Relaxed structures from a DFT study of interstitial H in amorphous Ga2O3

They can include metastable forms and reference structures, such as a clean host or a free molecule. Learned potentials proposed many of the starting structures, and made any amorphous part.

A periodic cell (Ga72HO108, charge +1), relaxed in r2SCAN:
181
Lattice="12.7443 0 0 0 12.7443 0 0 0 12.7443" pbc="T T T"
O 3.421 11.142 0.209
Ga 7.886 12.074 0.23
O 4.252 3.77 0.512
O 0.903 12.392 0.527
O 8.889 10.503 0.641
Ga 1.665 10.705 0.643
O 10.811 3.956 0.661
Ga 8.02 7.086 0.741
O 9.771 7.719 0.686
O 6.217 11.333 0.743
Ga 11.777 12.346 0.785
O 0.838 2.55 0.87
O 1.615 5.239 0.906
O 7.78 5.312 0.891
O 5.184 6.317 0.878
Ga 8.732 3.689 1.052
Ga 5.964 4.526 1.054
Ga 5.979 9.545 1.123
Ga 2.006 1.169 1.191
O 12.691 7.485 1.306
O 6.919 2.955 1.388
Ga 11.931 2.794 1.549
O 8.325 0.528 1.553
O 11.514 10.701 1.632
Ga 4.496 11.834 1.622
O 11.145 1.076 1.675
Ga 2.82 4.034 1.669
O 7.038 8.258 1.846
Ga 10.973 7.312 1.971
O 3.104 7.678 2.024
Ga 1.507 6.695 2.137
O 5.246 0.605 2.291
O 1.484 9.915 2.3
Ga 9.696 10.407 2.335
Ga 6.901 1.438 2.39
O 4.682 10.144 2.447
O 2.831 2.436 2.484
O 2.767 12.668 2.565
O 9.318 3.11 2.68
Ga 4.583 6.525 2.687
Ga 3.121 9.281 2.942
Ga 9.581 1.147 2.989
O 5.677 4.979 2.952
O 3.054 5.333 3.054
O 10.705 8.848 3.079
Ga 12.519 10.083 3.131
O 12.081 3.72 3.178
O 10.474 6.149 3.204
Ga 4.064 1.476 3.422
Ga 10.342 4.38 3.537
O 8.093 10.1 3.535
O 9.985 11.906 3.57
O 0.091 11.797 3.743
Ga 7.027 8.568 3.776
O 7.861 1.113 3.945
O 0.94 6.598 3.932
O 5.329 7.753 3.956
O 5.6 2.255 4.238
Ga 1.714 12.656 4.2
O 8.287 7.298 4.291
O 10.741 1.656 4.393
Ga 5.612 4.059 4.513
Ga 12.719 2.802 4.633
Ga 9.977 8.027 4.646
Ga 11.607 0.092 4.655
O 2.954 9.044 4.703
Ga 2.257 5.428 4.802
O 12.677 9.314 4.872
Ga 8.944 11.126 4.925
O 0.489 1.103 5.036
O 3.092 1.241 4.987
O 1.65 3.656 5.031
O 9.325 4.497 5.122
Ga 6.768 0.966 5.405
Ga 0.093 7.368 5.401
O 2.564 11.545 5.382
Ga 8.134 5.871 5.517
O 9.918 9.675 5.542
Ga 4.462 8.293 5.616
O 4.161 4.176 5.731
O 3.422 6.667 5.739
O 6.519 5.088 5.751
O 11.049 7.044 5.828
O 6.346 9.308 5.833
O 5.355 12.395 5.758
O 11.896 3.681 6.049
O 7.855 12.083 6.016
Ga 2.958 2.8 6.141
Ga 1.932 9.912 6.079
O 10.928 11.988 6.206
Ga 11.607 10.17 6.34
Ga 3.646 0.009 6.406
Ga 10.136 3.608 6.546
O 1.058 5.811 6.46
Ga 6.41 11.069 6.556
O 1.055 8.238 6.817
O 6.92 2.031 6.899
O 8.494 7.108 6.87
Ga 5.024 5.296 7.042
O 5.59 7.202 7.147
O 3.499 9.251 7.134
O 0.517 10.797 7.102
O 9.763 1.984 7.236
Ga 0.455 4.251 7.218
O 3.984 1.677 7.299
Ga 2.404 6.919 7.324
Ga 7.266 8.398 7.328
Ga 10.705 0.385 7.655
O 2.011 3.349 7.702
Ga 10.232 6.891 7.683
O 9.685 4.939 7.778
O 11.188 8.975 7.751
O 8.216 9.991 7.91
H 5.237 7.477 8.012
O 2.816 11.98 7.981
Ga 8.141 1.485 8.224
Ga 5.432 2.269 8.242
O 3.589 5.748 8.21
O 5.676 10.861 8.242
O 12.426 0.757 8.271
O 5.702 4.127 8.39
Ga 0.925 12.05 8.398
O 11.906 6.512 8.549
Ga 0.039 8.154 8.455
Ga 3.864 10.505 8.479
O 9.247 0.096 8.786
O 12.305 3.821 8.763
Ga 9.843 9.701 8.95
O 6.4 0.912 9.084
O 1.866 7.34 9.12
O 6.664 8.366 9.186
O 9.541 7.756 9.275
Ga 8.9 4.441 9.363
O 10.998 11.179 9.382
Ga 2.576 3.12 9.457
Ga 7.104 10.182 9.52
O 8.127 2.793 9.578
Ga 12.479 2.15 9.655
O 7.572 5.626 9.821
O 0.445 9.331 9.767
O 1.506 1.741 10.046
O 4.225 2.566 10.013
Ga 11.883 5.282 9.967
Ga 3.103 6.134 9.994
Ga 5.957 4.77 10.129
Ga 7.941 7.384 10.111
O 3.541 9.617 10.075
O 1.023 11.84 10.281
Ga 5.65 0.032 10.459
O 8.773 10.096 10.499
O 3.903 12.194 10.476
Ga 10.022 12.688 10.54
O 10.945 1.709 10.585
O 2.247 4.599 10.587
O 10.203 4.807 10.58
Ga 2.012 8.706 10.561
O 4.886 6.173 10.661
Ga 12.201 10.675 10.74
O 6.161 11.032 10.861
Ga 2.323 0.314 10.957
O 12.495 3.765 11.229
Ga 7.503 2.129 11.317
O 12.742 6.414 11.345
O 8.363 0.224 11.411
Ga 4.433 10.507 11.464
O 6.212 3.666 11.551
O 2.752 7.27 11.556
O 11.212 9.15 11.606
Ga 10.65 3.295 11.657
O 7.869 7.958 11.848
O 11.221 11.944 11.827
O 5.95 1.161 11.897
Ga 4.579 2.492 11.911
Ga 0.977 4.89 11.975
Ga 9.393 9.22 12.081
O 8.907 2.851 12.192
Ga 4.483 7.2 12.202
O 1.104 9.43 12.17
Ga 12.513 8.03 12.257
O 3.084 1.275 12.395
O 5.042 8.945 12.396

A periodic cell (Ga72HO108, charge +1), relaxed in HSE06:
181
Lattice="12.7443 0 0 0 12.7443 0 0 0 12.7443" pbc="T T T"
O 3.429 11.142 0.214
Ga 7.896 12.066 0.226
O 4.271 3.777 0.5
O 0.904 12.373 0.54
O 8.898 10.496 0.642
Ga 1.673 10.697 0.644
O 10.79 3.91 0.663
Ga 8.034 7.066 0.725
O 9.772 7.711 0.688
O 6.228 11.32 0.745
Ga 11.781 12.33 0.793
O 0.805 2.51 0.878
O 1.625 5.23 0.904
O 7.767 5.299 0.885
O 5.162 6.315 0.888
Ga 8.712 3.663 1.036
Ga 5.96 4.534 1.089
Ga 5.975 9.535 1.116
Ga 2.002 1.168 1.186
O 12.683 7.469 1.31
O 6.899 2.955 1.393
O 8.305 0.529 1.544
Ga 11.906 2.752 1.554
O 11.517 10.689 1.647
Ga 4.514 11.825 1.615
O 11.126 1.042 1.688
Ga 2.853 4.053 1.666
O 7.036 8.239 1.818
Ga 10.966 7.299 1.98
O 3.089 7.681 2.05
Ga 1.501 6.689 2.138
O 5.227 0.598 2.299
O 1.49 9.926 2.308
Ga 9.7 10.388 2.335
Ga 6.879 1.429 2.373
O 4.679 10.136 2.431
O 2.842 2.45 2.459
O 2.751 12.693 2.579
O 9.288 3.094 2.667
Ga 4.573 6.536 2.692
Ga 9.544 1.129 2.99
O 5.665 4.988 2.966
Ga 3.119 9.287 2.951
O 3.053 5.345 3.053
O 10.689 8.83 3.083
Ga 12.527 10.094 3.14
O 12.055 3.686 3.178
O 10.462 6.109 3.172
Ga 4.041 1.477 3.422
Ga 10.321 4.351 3.519
O 8.083 10.061 3.53
O 9.953 11.881 3.558
Ga 7.039 8.524 3.733
O 0.074 11.799 3.763
O 7.813 1.089 3.931
O 0.94 6.608 3.936
O 5.335 7.76 3.951
O 5.572 2.26 4.245
Ga 1.695 12.668 4.196
O 8.299 7.29 4.3
O 10.664 1.635 4.4
Ga 5.617 4.059 4.521
Ga 11.588 0.117 4.639
Ga 0.033 2.856 4.629
Ga 9.97 8.055 4.665
O 2.988 9.099 4.717
Ga 2.264 5.463 4.805
O 12.658 9.316 4.87
Ga 8.912 11.109 4.904
O 0.467 1.137 4.969
O 3.078 1.266 4.998
O 1.685 3.689 5.027
O 9.34 4.491 5.122
Ga 6.745 0.953 5.401
Ga 0.094 7.387 5.401
O 2.531 11.58 5.4
Ga 8.152 5.862 5.523
O 9.915 9.696 5.548
Ga 4.477 8.315 5.622
O 4.175 4.206 5.741
O 3.409 6.707 5.73
O 6.545 5.07 5.755
O 11.051 7.06 5.823
O 5.336 12.392 5.769
O 6.316 9.305 5.871
O 7.829 12.058 5.996
Ga 2.984 2.825 6.148
O 11.926 3.672 6.06
Ga 1.954 9.932 6.106
O 10.963 12.004 6.206
Ga 11.614 10.188 6.339
Ga 3.633 0.028 6.407
Ga 10.161 3.611 6.534
O 1.063 5.822 6.468
Ga 6.387 11.066 6.564
O 1.058 8.248 6.814
O 6.915 1.994 6.908
O 8.501 7.112 6.864
Ga 5.049 5.292 7.055
O 5.598 7.184 7.145
O 3.502 9.274 7.148
O 0.526 10.788 7.124
O 9.777 1.999 7.235
Ga 0.469 4.265 7.232
O 3.997 1.689 7.297
Ga 2.409 6.931 7.322
Ga 7.27 8.397 7.327
Ga 10.716 0.404 7.641
O 2.022 3.357 7.702
Ga 10.243 6.892 7.677
O 11.194 8.992 7.747
O 9.705 4.944 7.767
O 8.209 9.987 7.919
H 5.252 7.458 8.008
O 2.817 11.993 7.985
Ga 8.158 1.493 8.218
O 3.602 5.767 8.202
O 12.429 0.759 8.279
Ga 5.437 2.261 8.259
O 5.675 10.88 8.259
O 5.701 4.118 8.397
Ga 0.927 12.056 8.403
Ga 0.04 8.17 8.45
Ga 3.864 10.524 8.494
O 11.91 6.527 8.558
O 9.27 0.115 8.779
O 12.328 3.833 8.776
Ga 9.836 9.7 8.946
O 6.419 0.942 9.13
O 1.878 7.351 9.113
O 6.668 8.357 9.178
Ga 8.915 4.448 9.349
O 9.546 7.758 9.259
O 10.98 11.172 9.403
Ga 2.573 3.122 9.46
Ga 7.099 10.17 9.523
O 8.151 2.802 9.558
Ga 12.48 2.158 9.656
O 7.585 5.628 9.806
O 0.435 9.316 9.791
O 1.502 1.747 10.045
O 4.211 2.552 10.012
Ga 11.889 5.293 9.975
Ga 3.112 6.137 9.983
Ga 5.976 4.773 10.124
Ga 7.952 7.385 10.098
O 3.528 9.632 10.082
O 1.023 11.842 10.281
Ga 5.649 0.025 10.468
O 8.761 10.064 10.499
O 3.902 12.194 10.48
Ga 10.034 12.693 10.539
O 10.956 1.714 10.589
O 2.249 4.608 10.577
O 10.211 4.805 10.57
Ga 2.013 8.7 10.562
O 4.893 6.161 10.662
Ga 12.193 10.674 10.741
Ga 2.326 0.321 10.949
O 6.151 11.025 10.86
O 12.493 3.784 11.236
Ga 7.499 2.119 11.282
O 0.006 6.423 11.349
O 8.375 0.21 11.408
O 6.214 3.635 11.508
O 2.769 7.266 11.541
Ga 4.43 10.502 11.467
O 11.218 9.155 11.629
Ga 10.645 3.296 11.652
O 7.89 7.933 11.838
O 11.233 11.95 11.829
O 5.953 1.152 11.901
Ga 4.592 2.488 11.904
Ga 0.985 4.901 11.97
Ga 9.396 9.21 12.082
O 8.891 2.85 12.168
Ga 4.492 7.191 12.195
O 1.125 9.409 12.185
Ga 12.518 8.034 12.268
O 3.077 1.278 12.389
O 5.042 8.937 12.391

A periodic cell (Ga72HO108, charge +1), relaxed in r2SCAN:
181
Lattice="12.7443 0 0 0 12.7443 0 0 0 12.7443" pbc="T T T"
O 3.446 11.125 0.212
Ga 7.97 12.059 0.23
O 4.168 3.754 0.485
O 0.96 12.419 0.546
O 8.954 10.492 0.641
Ga 1.682 10.706 0.639
O 10.861 3.963 0.705
O 9.801 7.701 0.709
O 6.29 11.314 0.66
O 1.595 5.243 0.84
O 5.188 6.285 0.825
Ga 8.064 7.039 0.764
Ga 11.826 12.375 0.815
O 7.77 5.282 0.938
Ga 5.925 4.462 0.981
Ga 6.066 9.505 0.991
O 1.008 2.613 1.084
Ga 8.723 3.681 1.096
Ga 2.109 1.114 1.29
O 12.71 7.464 1.304
O 6.918 2.909 1.394
O 8.409 0.51 1.561
Ga 12.015 2.846 1.592
Ga 2.667 3.904 1.625
O 11.579 10.71 1.644
Ga 4.601 11.796 1.575
O 11.213 1.132 1.669
O 7.108 8.27 1.805
Ga 11.011 7.331 2.003
O 3.077 7.61 2.019
Ga 1.481 6.605 2.161
O 1.562 9.935 2.319
O 4.795 10.088 2.338
Ga 9.765 10.393 2.337
O 5.359 0.504 2.364
Ga 6.976 1.395 2.39
O 3 2.371 2.531
Ga 4.549 6.422 2.613
O 2.868 12.607 2.629
O 9.335 3.115 2.712
Ga 3.23 9.237 2.78
O 5.596 4.876 2.904
Ga 9.646 1.168 2.999
O 2.943 5.281 2.993
O 10.783 8.861 3.124
O 12.107 3.738 3.238
O 10.481 6.164 3.22
Ga 12.611 10.214 3.158
Ga 4.155 1.369 3.482
O 8.154 10.11 3.487
Ga 10.363 4.397 3.558
O 10.053 11.92 3.582
O 0.151 12.015 3.553
Ga 7.043 8.588 3.727
O 5.369 7.664 3.799
O 0.868 6.555 3.948
O 7.912 1.116 3.963
O 5.603 2.212 4.348
O 8.287 7.311 4.285
Ga 1.743 12.71 4.255
O 10.816 1.675 4.404
Ga 5.587 4.033 4.506
Ga 9.969 8.045 4.647
O 3.366 9.366 4.607
Ga 11.648 0.088 4.673
Ga 12.685 2.764 4.704
Ga 2.298 5.385 4.806
H 3.399 10.348 4.818
O 0.036 9.657 4.94
Ga 8.944 11.143 4.891
O 3.102 1.193 5.029
O 1.645 3.615 5.039
O 9.359 4.53 5.143
O 0.501 1.081 5.208
Ga 6.793 0.96 5.423
O 2.521 11.483 5.425
Ga 8.109 5.876 5.502
O 3.213 6.895 5.529
Ga 0.039 7.034 5.52
Ga 4.643 8.142 5.491
O 9.91 9.696 5.54
O 4.099 4.314 5.69
O 6.577 4.947 5.748
O 6.353 9.328 5.678
O 5.35 12.373 5.781
O 10.986 7.038 5.854
O 7.852 12.073 6.003
Ga 2.982 2.83 6.138
O 11.903 3.716 6.1
Ga 1.637 9.94 6.159
O 10.924 12.032 6.222
Ga 11.536 10.21 6.399
Ga 3.672 0.023 6.477
O 1.109 5.776 6.497
Ga 6.429 11.015 6.542
Ga 10.133 3.652 6.582
O 5.592 7.201 6.824
O 0.85 8.21 6.77
O 6.958 2.038 6.911
O 8.438 7.085 6.886
Ga 5.101 5.39 7.054
O 3.185 9.182 7.138
O 4.03 1.726 7.284
O 9.764 2.023 7.257
Ga 0.494 4.235 7.266
Ga 2.489 7.186 7.266
Ga 7.071 8.272 7.33
O 0.414 10.832 7.284
Ga 10.724 0.451 7.661
O 2.035 3.314 7.717
Ga 10.141 6.889 7.72
O 9.657 4.933 7.842
O 11.102 8.998 7.782
O 8.088 9.935 7.89
O 2.799 12.007 7.997
O 3.584 5.871 8.082
Ga 8.145 1.475 8.248
Ga 5.482 2.293 8.227
O 5.558 10.713 8.152
O 12.418 0.807 8.342
O 5.678 4.158 8.398
Ga 3.751 10.42 8.413
O 11.843 6.511 8.529
Ga 12.706 8.152 8.473
Ga 0.92 12.127 8.48
O 9.271 0.115 8.787
O 12.334 3.844 8.81
O 6.375 0.859 9.033
Ga 9.75 9.7 8.96
O 1.822 7.379 9.071
O 6.593 8.28 9.211
O 9.499 7.742 9.315
Ga 8.888 4.412 9.425
Ga 2.608 3.096 9.462
Ga 7.009 10.097 9.491
O 10.926 11.17 9.456
O 8.075 2.774 9.62
Ga 12.501 2.197 9.744
O 0.375 9.304 9.806
O 7.566 5.586 9.898
Ga 3.108 6.164 9.869
O 4.263 2.586 10.033
Ga 11.852 5.304 9.957
O 1.533 1.729 10.081
Ga 7.895 7.361 10.134
O 3.464 9.631 10.058
Ga 5.938 4.741 10.162
O 1.005 11.835 10.339
Ga 5.623 0.037 10.441
O 2.239 4.634 10.482
O 8.688 10.049 10.504
O 3.873 12.215 10.506
Ga 10.05 12.694 10.548
O 10.95 1.722 10.628
O 10.215 4.782 10.618
O 4.85 6.135 10.63
Ga 1.965 8.684 10.551
Ga 12.163 10.663 10.771
O 6.105 11.021 10.789
Ga 2.3 0.298 11.034
O 12.539 3.729 11.282
O 12.716 6.437 11.3
O 8.391 0.232 11.42
Ga 7.521 2.117 11.377
Ga 4.395 10.5 11.418
O 2.728 7.241 11.502
O 6.21 3.688 11.636
O 11.196 9.151 11.644
Ga 10.681 3.297 11.717
O 5.953 1.159 11.88
Ga 4.564 2.474 11.929
Ga 1.018 4.962 11.889
O 7.87 7.922 11.881
O 11.247 11.968 11.868
Ga 9.376 9.187 12.077
O 8.924 2.866 12.23
Ga 4.458 7.164 12.156
O 1.105 9.422 12.192
Ga 12.501 8.03 12.275
O 5.03 8.917 12.328
O 3.099 1.254 12.444

A periodic cell (Ga72HO108, charge +1), relaxed in HSE06:
181
Lattice="12.7443 0 0 0 12.7443 0 0 0 12.7443" pbc="T T T"
O 3.461 11.129 0.213
Ga 7.987 12.054 0.233
O 4.172 3.755 0.474
O 8.971 10.489 0.646
Ga 1.697 10.705 0.641
O 0.966 12.409 0.563
O 10.856 3.927 0.708
O 9.802 7.692 0.716
O 6.308 11.297 0.653
O 1.601 5.242 0.837
O 5.17 6.282 0.823
Ga 8.074 7.022 0.756
Ga 11.835 12.363 0.825
O 7.76 5.272 0.939
Ga 5.915 4.46 0.993
Ga 6.066 9.491 0.978
O 1.008 2.606 1.111
Ga 8.705 3.665 1.089
Ga 2.115 1.114 1.289
O 12.705 7.453 1.31
O 6.904 2.905 1.397
O 8.399 0.51 1.562
Ga 12.01 2.821 1.599
Ga 2.674 3.905 1.62
Ga 4.633 11.784 1.561
O 11.212 1.113 1.677
O 11.588 10.704 1.664
O 7.109 8.256 1.785
Ga 11.008 7.323 2.012
O 3.068 7.611 2.048
Ga 1.478 6.599 2.166
O 1.577 9.945 2.325
O 4.798 10.078 2.317
Ga 9.776 10.38 2.343
O 5.354 0.489 2.369
Ga 6.965 1.389 2.386
O 3.026 2.375 2.512
Ga 4.538 6.419 2.607
O 2.856 12.627 2.644
O 9.32 3.106 2.703
Ga 3.237 9.242 2.793
O 5.579 4.873 2.905
Ga 9.631 1.161 3.001
O 2.934 5.282 2.992
O 10.776 8.847 3.131
O 12.091 3.715 3.243
O 10.476 6.137 3.199
Ga 12.63 10.226 3.168
Ga 4.144 1.358 3.481
Ga 10.351 4.38 3.548
O 8.157 10.082 3.483
O 10.036 11.908 3.579
O 0.145 12.019 3.565
Ga 7.056 8.56 3.701
O 5.381 7.656 3.787
O 7.892 1.107 3.957
O 0.865 6.554 3.954
O 5.591 2.208 4.345
O 8.297 7.306 4.292
Ga 1.738 12.714 4.257
O 10.79 1.667 4.402
Ga 5.587 4.028 4.504
O 3.41 9.377 4.612
Ga 11.64 0.1 4.668
Ga 12.7 2.782 4.709
Ga 9.965 8.061 4.66
Ga 2.293 5.399 4.806
H 3.409 10.348 4.84
O 0.037 9.675 4.949
Ga 8.926 11.13 4.877
O 3.095 1.201 5.035
O 1.653 3.63 5.048
O 9.368 4.528 5.144
O 0.493 1.096 5.183
Ga 6.782 0.95 5.419
O 2.512 11.483 5.423
Ga 8.115 5.868 5.503
O 3.211 6.904 5.528
Ga 0.04 7.033 5.528
Ga 4.663 8.127 5.475
O 9.911 9.709 5.542
O 4.108 4.317 5.692
O 6.582 4.943 5.737
O 6.354 9.317 5.691
O 5.338 12.372 5.784
O 10.988 7.05 5.852
O 7.83 12.051 5.983
Ga 2.992 2.84 6.141
O 11.915 3.708 6.115
Ga 1.625 9.958 6.178
O 10.942 12.046 6.225
Ga 11.533 10.223 6.403
Ga 3.664 0.032 6.475
O 1.107 5.783 6.501
Ga 6.408 11.007 6.532
Ga 10.143 3.658 6.581
O 5.598 7.192 6.813
O 0.841 8.215 6.771
O 6.956 2.014 6.913
O 8.441 7.083 6.88
Ga 5.098 5.389 7.051
O 3.157 9.198 7.147
O 4.034 1.73 7.28
O 9.766 2.034 7.255
Ga 0.506 4.24 7.27
Ga 2.492 7.209 7.264
Ga 7.074 8.27 7.323
O 0.407 10.836 7.304
Ga 10.727 0.47 7.653
O 2.045 3.323 7.719
Ga 10.143 6.887 7.719
O 9.665 4.936 7.841
O 11.101 9.015 7.785
O 8.084 9.931 7.899
O 2.793 12.012 7.991
O 3.587 5.895 8.076
O 5.549 10.709 8.145
Ga 8.151 1.482 8.249
Ga 5.484 2.292 8.224
O 12.415 0.812 8.35
O 5.67 4.156 8.395
Ga 3.743 10.428 8.412
O 11.838 6.525 8.541
Ga 12.7 8.164 8.474
Ga 0.917 12.137 8.487
O 9.289 0.137 8.789
O 12.353 3.858 8.818
Ga 9.739 9.698 8.963
O 6.381 0.881 9.052
O 1.824 7.393 9.068
O 6.598 8.273 9.2
O 9.498 7.742 9.303
Ga 8.893 4.418 9.422
Ga 2.603 3.105 9.466
Ga 7.003 10.088 9.487
O 10.903 11.164 9.482
O 8.085 2.782 9.612
Ga 12.501 2.209 9.746
O 0.363 9.296 9.827
O 7.57 5.589 9.888
Ga 3.108 6.172 9.861
O 4.252 2.587 10.033
Ga 11.857 5.312 9.963
O 1.528 1.74 10.079
Ga 7.901 7.363 10.125
O 3.45 9.65 10.058
Ga 5.944 4.744 10.153
O 1.003 11.844 10.34
Ga 5.619 0.04 10.439
O 2.238 4.646 10.476
O 8.674 10.018 10.509
O 3.872 12.223 10.506
O 10.961 1.728 10.637
O 10.221 4.778 10.612
O 4.849 6.128 10.623
Ga 1.964 8.687 10.55
Ga 10.059 12.703 10.554
Ga 12.153 10.663 10.775
O 6.094 11.023 10.771
Ga 2.302 0.309 11.023
O 12.538 3.747 11.284
O 12.721 6.445 11.306
O 8.403 0.228 11.427
Ga 7.516 2.121 11.362
Ga 4.394 10.502 11.411
O 2.741 7.247 11.488
O 6.208 3.68 11.614
Ga 10.679 3.299 11.716
O 11.2 9.154 11.667
O 5.954 1.161 11.873
Ga 4.567 2.476 11.921
Ga 1.022 4.973 11.886
O 7.89 7.898 11.875
O 11.26 11.975 11.875
Ga 4.466 7.159 12.142
Ga 9.379 9.178 12.082
O 8.914 2.872 12.218
O 1.121 9.413 12.204
Ga 12.509 8.035 12.285
O 5.035 8.913 12.314
O 3.09 1.259 12.436

A periodic cell (Ga72HO108, charge +1), relaxed in r2SCAN:
181
Lattice="12.7443 0 0 0 12.7443 0 0 0 12.7443" pbc="T T T"
O 3.429 11.113 0.221
Ga 7.932 12.052 0.235
O 4.184 3.771 0.493
O 0.967 12.418 0.521
O 8.95 10.499 0.631
Ga 1.67 10.683 0.628
O 10.859 3.978 0.703
O 9.805 7.739 0.737
O 6.251 11.305 0.678
O 1.595 5.246 0.841
O 5.178 6.306 0.839
Ga 8.062 7.071 0.777
Ga 11.83 12.386 0.808
O 7.771 5.308 0.947
Ga 5.923 4.492 1.012
Ga 6.011 9.505 1.046
O 0.992 2.611 1.088
Ga 8.708 3.698 1.099
Ga 2.098 1.125 1.312
O 12.713 7.456 1.299
O 6.911 2.934 1.412
O 8.389 0.509 1.559
Ga 12.001 2.853 1.596
Ga 2.683 3.923 1.626
O 11.564 10.723 1.634
Ga 4.553 11.795 1.616
O 11.195 1.141 1.652
O 7.084 8.276 1.827
Ga 11.022 7.351 2.021
O 3.067 7.65 2.017
Ga 1.498 6.621 2.169
O 1.519 9.928 2.303
Ga 9.761 10.398 2.329
O 5.347 0.518 2.351
Ga 6.965 1.407 2.396
O 4.746 10.095 2.389
O 2.989 2.393 2.542
Ga 4.536 6.468 2.623
O 2.862 12.618 2.627
O 9.336 3.126 2.708
O 5.585 4.913 2.919
Ga 3.177 9.258 2.898
Ga 9.639 1.168 2.992
O 2.937 5.301 2.992
O 10.815 8.88 3.145
O 12.098 3.754 3.239
O 10.488 6.186 3.24
Ga 12.601 10.265 3.156
Ga 4.165 1.395 3.475
O 8.159 10.107 3.478
O 0.152 12.079 3.5
Ga 10.354 4.412 3.557
O 10.062 11.918 3.595
O 5.334 7.7 3.824
Ga 7.015 8.603 3.766
O 7.921 1.11 3.958
O 0.866 6.555 3.965
O 5.636 2.225 4.315
O 8.28 7.32 4.281
Ga 1.742 12.734 4.267
O 10.803 1.68 4.401
Ga 5.588 4.042 4.507
Ga 9.965 8.043 4.645
Ga 11.657 0.105 4.667
Ga 12.676 2.783 4.703
O 3.142 9.209 4.681
Ga 2.289 5.376 4.801
Ga 8.932 11.131 4.879
O 3.118 1.223 5.013
O 0.068 9.78 4.967
O 1.634 3.63 5.061
O 9.351 4.533 5.142
O 0.496 1.113 5.207
Ga 6.806 0.968 5.419
Ga 8.094 5.881 5.489
Ga 0.032 6.993 5.547
Ga 4.546 8.178 5.5
O 9.913 9.697 5.542
O 2.407 11.599 5.545
O 3.256 6.764 5.606
O 4.119 4.272 5.703
O 6.568 4.961 5.749
O 6.37 9.344 5.662
O 5.369 12.396 5.767
O 10.976 7.045 5.87
Ga 1.852 9.85 5.928
O 7.873 12.077 6.007
Ga 2.988 2.824 6.142
O 11.887 3.721 6.106
O 11.045 12.02 6.252
Ga 11.56 10.189 6.364
Ga 3.68 0.019 6.454
Ga 6.429 11.027 6.518
Ga 10.113 3.624 6.57
O 1.077 5.768 6.55
O 0.87 8.222 6.741
O 5.566 7.231 6.813
O 6.981 2.045 6.907
O 8.416 7.076 6.882
Ga 5.077 5.414 7.042
O 3.231 9.128 7.184
O 4.042 1.723 7.282
O 9.781 1.99 7.255
Ga 0.487 4.201 7.276
Ga 2.483 7.149 7.29
Ga 7.051 8.279 7.317
O 0.523 10.822 7.47
Ga 10.755 0.426 7.687
O 2.03 3.287 7.724
Ga 10.103 6.839 7.71
O 9.638 4.903 7.839
O 11.166 9.026 7.777
O 8.111 9.926 7.884
O 3.579 5.856 8.129
O 5.583 10.714 8.138
O 2.895 12.055 8.061
Ga 8.156 1.456 8.246
Ga 5.498 2.303 8.209
O 12.449 0.853 8.341
H 0.486 10.224 8.262
O 5.684 4.169 8.389
Ga 3.78 10.41 8.411
O 11.803 6.469 8.524
Ga 12.715 8.049 8.458
Ga 1.073 12.334 8.535
O 9.282 0.097 8.789
O 12.344 3.834 8.835
Ga 9.772 9.697 8.938
O 6.378 0.863 9.026
O 1.774 7.34 9.089
O 6.601 8.286 9.21
O 9.51 7.74 9.287
Ga 8.877 4.398 9.432
Ga 2.622 3.074 9.464
Ga 7.031 10.104 9.479
O 10.946 11.173 9.452
O 8.089 2.754 9.622
O 0.421 9.368 9.665
Ga 12.512 2.204 9.792
O 7.569 5.588 9.901
Ga 3.097 6.138 9.906
O 1.557 1.671 10.05
O 4.277 2.595 10.044
Ga 11.84 5.281 9.963
Ga 7.907 7.365 10.124
O 3.477 9.643 10.064
Ga 5.935 4.742 10.157
Ga 5.632 0.043 10.44
O 1.032 11.844 10.359
O 2.227 4.602 10.503
Ga 1.971 8.699 10.52
O 8.714 10.052 10.488
O 10.948 1.698 10.64
O 10.212 4.755 10.624
O 3.889 12.224 10.568
Ga 10.043 12.666 10.558
O 4.841 6.122 10.658
Ga 12.189 10.665 10.767
O 6.123 11.025 10.78
Ga 2.312 0.284 11.119
O 12.539 3.673 11.305
O 12.707 6.404 11.299
O 8.386 0.219 11.425
Ga 7.523 2.112 11.376
Ga 4.415 10.508 11.434
O 2.721 7.26 11.494
O 6.224 3.686 11.627
O 11.207 9.117 11.584
Ga 10.668 3.27 11.73
O 5.962 1.158 11.888
Ga 4.587 2.488 11.94
Ga 1.004 4.923 11.906
O 7.904 7.92 11.873
O 11.252 11.947 11.868
Ga 9.387 9.2 12.065
O 1.055 9.441 12.124
O 8.918 2.854 12.249
Ga 4.451 7.177 12.166
Ga 12.489 8.002 12.274
O 5.033 8.923 12.338
O 3.105 1.288 12.478
